Relaxed structures from a DFT study of interstitial H near the interface of amorphous Al2O3 on amorphous SiO2

They can include metastable forms and reference structures, such as a clean host or a free molecule. Learned potentials proposed many of the starting structures, and made any amorphous part.

A periodic cell (Al104HO296Si70, charge -1), relaxed in HSE06:
471
Lattice="11 11 0 -11 11 0 0 0 24.3453" pbc="T T T"
Al 2.384 19.494 0.039
Al 2.353 8.457 0.054
Al -5.64 12.02 0.145
Al 5.345 12.005 0.115
Al 2.494 13.902 0.103
Al 2.506 2.93 0.159
O 2.866 6.347 0.225
Si 7.128 7.449 0.249
Si -3.846 7.462 0.23
O 2.845 17.362 0.159
O -6.804 8.729 0.341
O 4.158 8.729 0.323
O 1.046 1.981 0.36
Si -2.112 5.187 0.404
O 1.021 12.965 0.35
O -6.913 13.19 0.52
O 4.08 13.179 0.478
Si -2.101 16.191 0.455
O -8.578 10.342 0.577
O 2.354 10.312 0.618
Al -4.997 15.857 0.605
Al 5.972 15.853 0.565
Al -10.1 11.235 0.729
Al -0.492 2.833 0.825
Al 0.846 11.237 0.78
Al -0.491 13.838 0.878
O -3.376 4.386 1.101
O -4.909 6.579 1.135
O 9.429 12.559 1.133
O 6.072 6.58 1.181
Al -1.144 7.778 1.244
O -2.892 8.35 1.241
O 8.091 8.354 1.229
O -1.545 12.553 1.23
O -3.351 15.389 1.172
Al -1.153 18.794 1.267
O -1.472 6.059 1.645
Al -7.145 10.022 1.634
Al 3.831 10.002 1.621
O 1.857 8.027 1.705
O -5.852 11.219 1.75
O 5.119 11.197 1.711
O 2.606 14.672 1.715
O -1.457 17.075 1.685
O 1.865 19.062 1.682
O 2.642 3.738 1.768
Al 2.372 6.345 1.947
Al 2.364 17.375 1.875
O 5.414 15.134 2.049
O -5.565 15.153 2.087
Al -6.823 13.992 2.183
Al 4.147 13.974 2.169
O -0.087 3.575 2.372
O -0.102 14.572 2.433
O -10.357 10.889 2.467
O 0.606 10.901 2.534
Al 8.47 12.305 2.511
O -0.491 8.557 2.611
Al -2.491 12.33 2.624
O -0.471 19.572 2.624
Al 7.365 9.127 2.812
Al -3.578 9.152 2.828
O -3.497 10.894 2.817
O 7.468 10.87 2.755
O 1.166 5.566 2.943
Al -5.537 6.828 2.851
Al 5.417 6.822 2.913
O -5.185 8.514 2.895
O 5.733 8.526 2.874
Al 1.241 9.219 2.889
O 1.201 16.551 2.883
Al 1.272 20.215 2.936
Al -3.901 4.142 2.976
Al -0.704 5.159 2.992
Al -3.87 15.167 3.037
Al -0.679 16.187 3.043
O 3.737 17.454 3.027
O -3.92 13.323 3.123
O 7.049 13.301 3.055
Al 1.509 3.735 3.188
O 3.672 6.476 3.192
O -7.919 9.883 3.198
O 3.039 9.9 3.182
Al 5.903 11.877 3.237
Al 1.53 14.719 3.157
Al -5.082 11.9 3.293
O -6.571 13.046 3.629
O 4.391 12.974 3.592
O -2.276 4.41 3.662
O -2.245 15.44 3.745
Al 0.298 0.946 3.838
O -1.421 1.441 3.881
O 1.643 2.061 3.868
O -4.666 5.659 3.897
Al 0.307 11.912 3.947
O -4.663 16.662 3.925
O 8.315 8.353 4.02
O -1.391 12.449 4.021
O 1.611 13.065 3.951
O -2.624 8.451 4.1
O -0.865 6.296 4.309
Al -0.828 8.022 4.349
O 2.895 15.068 4.287
O 2.763 4.116 4.429
O -0.791 17.317 4.375
Al -0.805 19.066 4.35
O 0.949 8.589 4.53
Al 3.12 16.769 4.594
O 0.993 19.588 4.573
Al -7.161 10.277 4.739
Al 3.833 10.326 4.68
O -5.472 10.845 4.696
O 5.512 10.858 4.661
Al 3.04 5.795 4.793
Al -7.835 13.386 4.965
Al 3.162 13.372 4.972
Al -1.621 2.438 5.33
O -0.187 3.438 5.341
Al -1.899 5.224 5.336
O -10.792 11.029 5.354
Al -1.841 16.277 5.42
H 1.944 17.563 5.358
O 0.237 10.934 5.476
O -7.995 11.622 5.546
Al -1.559 13.498 5.452
O -0.131 14.501 5.488
O 3.531 8.847 5.612
O 2.975 11.574 5.6
Al -4.813 6.01 5.741
O -7.457 8.795 5.671
O 4.402 5.76 5.842
Al -3.127 8.259 5.815
Al 7.916 8.27 5.772
O 4.353 16.809 5.801
Al -4.777 16.996 5.765
O -2.664 3.682 6.027
O -3.036 6.429 5.962
Al 1.852 8.372 5.979
O -3.027 17.442 5.988
O -1.219 19.625 6.021
O 1.988 6.633 6.122
O -3.034 10.089 6.136
O 7.881 10.107 6.069
O -2.612 14.727 6.136
Al 1.833 19.313 6.103
O -4.904 7.789 6.213
O 6.092 7.787 6.163
O -1.187 8.356 6.199
Al 6.436 11.076 6.224
Al 9.648 10.458 6.332
Al -4.529 11.056 6.256
Al -1.328 10.527 6.453
Al -9.45 11.297 6.472
Al 1.589 11.191 6.607
O 9.44 12.288 6.645
O -4.438 12.712 6.551
O 6.467 12.718 6.585
O -0.741 5.53 6.725
O -7.483 14.016 6.692
O 3.514 14.029 6.658
O -1.471 12.327 6.754
O -0.721 16.609 6.845
Al 4.71 8.565 6.873
O 6.07 15.633 6.949
Al -0.061 3.967 6.988
Al -6.309 8.55 6.967
O -4.909 15.632 7.016
Al 7.065 14.204 7.114
Al 0.027 15.066 7.122
O -9.321 9.784 7.234
Al -3.914 14.2 7.162
Al 4.32 15.623 7.235
Al 4.344 4.587 7.287
O -5.451 10.052 7.31
O 5.528 10.057 7.283
O 1.68 9.548 7.369
O 1.167 1.59 7.591
O 1.505 4.288 7.649
Al -1.184 6.962 7.622
O 1.294 12.515 7.707
O 1.621 15.341 7.742
O 1.793 18.52 7.676
Al 1.836 5.981 7.828
O 9.997 10.524 8.106
Al -0.587 1.341 8.228
Al 2.435 2.844 8.175
O -0.874 10.553 8.184
Al 2.568 13.86 8.246
Al -1.229 17.575 8.164
O -0.921 3.152 8.329
O 3.529 5.898 8.341
Al -0.464 12.383 8.338
O -0.85 14.177 8.446
O 3.716 16.875 8.386
O 0.468 6.987 8.471
O 3.971 8.734 8.514
Al 1.87 16.957 8.465
O -2.2 8.166 8.566
O -6.99 8.797 8.627
O -2.236 19.001 8.604
O -2.297 5.746 8.751
Al -8.767 9.037 8.791
O 7.353 14.3 8.918
O -2.535 16.561 8.894
Al 2.415 9.363 9.033
Al 5.657 9.595 9.012
O -3.732 14.226 8.975
O 4.322 14.585 8.994
O -6.744 14.676 9.015
Al -5.306 9.63 9.066
Al 8.905 9.672 9.168
Al -2.075 9.785 9.216
O -3.685 10.455 9.225
O 0.146 17.318 9.177
Al -2.055 4.085 9.304
O 7.279 10.328 9.345
Al -3.223 7.052 9.453
Al -2.111 14.911 9.467
Al -3.389 17.973 9.498
O -4.741 7.947 9.699
O 6.133 7.914 9.698
O -8.823 10.662 9.807
O 5.029 11.076 9.794
O 1.928 2.676 9.87
O -5.92 11.111 9.909
Al -5.199 14.619 9.919
Al 5.879 14.589 9.87
O 2.437 10.814 10.015
O 2.034 13.694 9.953
O -0.285 1.067 10.078
Al 3.724 5.315 10.112
Al 3.943 16.332 10.114
O 1.749 5.419 10.163
Al 0.68 6.85 10.249
O -0.064 12.07 10.168
O 2.094 16.352 10.184
O 1.897 8.18 10.337
O 5.75 16.243 10.447
O 1.9 18.981 10.426
Al -4.224 11.664 10.5
O -5.352 16.287 10.459
Al 6.634 11.566 10.577
O -2.574 12.424 10.601
Al -9.56 12.177 10.667
O 9.504 9.858 10.768
O -1.495 9.988 10.826
Al -7.342 10.695 10.783
Al 1.63 12.229 10.821
Al 0.679 17.596 10.83
O -1.357 4.148 10.89
O 8.225 12.186 10.962
O -1.333 15.219 10.995
Si 9.603 11.395 11.145
Si -1.33 11.543 11.121
Al 1.542 3.906 11.236
O -3.165 6.77 11.183
O 3.979 6.825 11.156
O -0.641 7.272 11.231
Al 3.996 10.767 11.176
O -5.056 13.37 11.209
O 5.924 13.39 11.188
O -3.23 17.846 11.233
O 4.126 17.799 11.215
Al -5.047 6.978 11.304
Al 5.817 6.961 11.318
Al 1.727 14.92 11.271
O -0.632 18.431 11.557
Si 3.047 18.943 11.626
O 3.334 4.103 11.662
Si 2.906 7.931 11.663
O -7.175 9.298 11.744
O 3.416 15.027 11.833
O -4.345 10.715 11.935
O -8.112 11.834 11.883
O 3.651 9.271 11.953
O 5.774 10.866 12.02
O 0.893 2.352 12.072
O 3.042 11.931 12.126
Si -1.899 7.077 12.201
O 0.98 13.477 12.212
O 0.988 16.328 12.294
Si -1.996 18.171 12.299
O -3.452 3.981 12.411
Si -1.864 4.27 12.416
O -3.434 14.941 12.422
Si -1.892 15.361 12.499
O 0.895 4.896 12.564
O 10.2 11.589 12.635
O -0.908 11.815 12.657
Si -4.584 13.902 12.726
Si 6.419 13.916 12.702
O 1.995 7.299 12.816
O -4.92 7.704 12.899
O 5.937 7.721 12.897
O 2.255 18.471 12.961
O -1.709 5.73 13.069
Si -0.205 1.975 13.231
O -2.363 8.239 13.22
O -1.853 16.813 13.168
Si 3.678 3.926 13.26
Si -0.202 13.114 13.312
O -2.518 19.328 13.283
O -1.257 3.156 13.391
Si -4.704 11.127 13.412
O -5.726 14.821 13.407
Si 3.706 14.911 13.421
Si -7.748 11.944 13.483
O -1.135 14.383 13.511
O 5.3 14.752 13.533
Si 1.615 5.891 13.57
Si 6.043 11.205 13.579
O 6.843 12.621 13.583
O -4.132 12.658 13.647
Si 1.713 17.068 13.575
O -6.292 11.335 13.694
Si 3.186 12.027 13.763
O -7.876 13.515 13.849
Si -3.858 8.377 13.896
Si 6.984 8.39 13.912
O 3.01 5.163 14.066
O 3.057 13.595 14.126
O 2.964 16.177 14.121
O -4.135 9.938 14.333
O 6.768 9.975 14.271
O 4.601 11.458 14.251
O -8.759 11.082 14.398
O 2.071 11.106 14.463
O 0.265 1.679 14.735
O 0.641 17.352 14.718
O 0.667 6.312 14.788
O 0.167 12.737 14.827
O -3.856 7.634 15.338
O 6.983 7.659 15.346
Si -9.836 11.587 15.499
Si 1.014 11.603 15.585
O 0.133 10.4 16.147
O 0.311 21.373 16.099
Si -0.021 6.485 16.218
Si -0.001 17.496 16.183
O -0.621 7.974 16.431
O -1.204 16.445 16.449
O -0.582 18.987 16.41
O -1.231 5.438 16.471
O -9.078 12.314 16.705
O 1.827 12.265 16.79
Si -4.127 7.794 16.908
Si 6.847 7.789 16.935
O -5.602 7.216 17.241
O 1.17 17.206 17.242
Si -0.27 20.355 17.206
O 1.12 6.237 17.322
O 5.399 7.191 17.32
Si -0.336 9.327 17.257
O -3.95 9.375 17.363
O 7.065 9.367 17.376
O -2.826 12.144 17.616
O 8.141 12.162 17.584
O -3.185 17.704 17.637
O 1.631 3.694 17.684
O -3.208 6.713 17.685
O 1.669 14.678 17.706
Si -2.165 5.499 17.799
Si -2.131 16.502 17.783
O -2.816 3.993 17.947
O -7.842 8.18 17.861
O 3.173 8.203 17.903
O 9.452 9.97 17.953
O -2.755 14.986 17.957
Si 1.867 2.157 18.057
O -1.59 9.902 18.073
Si -3.055 10.55 18.097
Si 7.969 10.564 18.067
Si 1.867 13.146 18.118
Si 1.828 5.175 18.285
O 3.396 5.589 18.304
Si -6.79 7.022 18.281
Si 4.188 7.012 18.328
Si 1.865 16.179 18.254
O 3.434 16.588 18.273
O 0.734 9.032 18.412
O 0.74 20.043 18.415
Si -2.955 13.491 18.585
Si 8.011 13.498 18.568
O -7.719 13.001 18.833
O 3.302 12.957 18.842
Si -8.753 8.97 18.921
O -1.241 6.001 19.036
Si 2.222 8.952 18.959
O -1.211 17.039 19.011
O 0.743 1.541 19.078
O -8.187 10.454 19.052
O 2.748 10.439 19.175
O 0.76 12.581 19.18
O -4.448 13.29 19.21
O 6.529 13.27 19.209
O -3.727 10.765 19.567
O 7.331 10.766 19.557
O 1.11 5.183 19.744
O 1.139 16.229 19.709
O -1.936 2.412 19.819
O -6.306 7.238 19.827
Si -7.652 11.737 19.844
O -1.916 13.395 19.848
O 4.676 7.202 19.872
Si 3.366 11.725 19.893
Si 6.371 11.946 20.148
O 4.871 11.401 20.239
Si -4.648 11.974 20.154
Si -0.328 5.681 20.331
O 2.316 8.108 20.338
O -6.156 11.462 20.256
Si -0.301 16.706 20.308
O 2.356 19.177 20.329
Si 0.768 1.296 20.698
Si 0.815 12.326 20.794
Si -7.337 7.542 21.05
O -1.28 4.648 21.125
Si 3.635 7.518 21.078
O -8.67 12.028 21.088
O -1.256 15.659 21.078
Si -1.362 3.066 21.2
O 10.818 11.115 21.223
O 2.394 12.102 21.157
Si -1.357 14.085 21.217
O -0.077 11.109 21.334
O 0.177 2.605 21.42
O -0.007 6.784 21.432
O 0.023 17.775 21.443
O 0.168 13.613 21.508
O -4.319 12.385 21.647
O 6.689 12.367 21.641
O 3.347 17.217 21.898
O 3.344 6.213 21.959
O -6.665 8.636 22.031
O 4.302 8.646 22.018
O -1.073 8.94 22.14
O -1.059 19.927 22.12
O -2.265 2.656 22.465
Si 10.072 10.471 22.526
O -2.302 13.729 22.47
Si 0.028 7.852 22.628
Si -0.921 10.475 22.579
Si 0.035 18.85 22.639
O -2.377 11.133 22.778
O 8.595 11.066 22.786
Si 7.748 12.433 22.841
Si -3.258 12.479 22.84
O 1.532 8.369 22.908
O 1.535 19.376 22.913
O 2.496 15.071 23.216
O 2.506 4.074 23.256
Si 3.426 5.38 23.336
Si -5.938 9.178 23.338
Si 5.037 9.164 23.327
O 5.119 10.734 23.34
Si 3.407 16.386 23.281
O -5.871 10.75 23.366
O -4.515 8.415 23.501
O 6.445 8.374 23.503
O -6.037 15.943 23.621
O 4.944 15.953 23.577
O -2.962 6.288 23.859
O -2.986 17.259 23.9
O -0.117 21.558 23.896
O -0.185 10.495 23.997
O -0.46 7.373 24.089
O -0.482 18.392 24.099
O -1.011 4.204 24.21
O -4.11 12.741 24.179
O 6.887 12.709 24.172
O -1.005 15.204 24.256
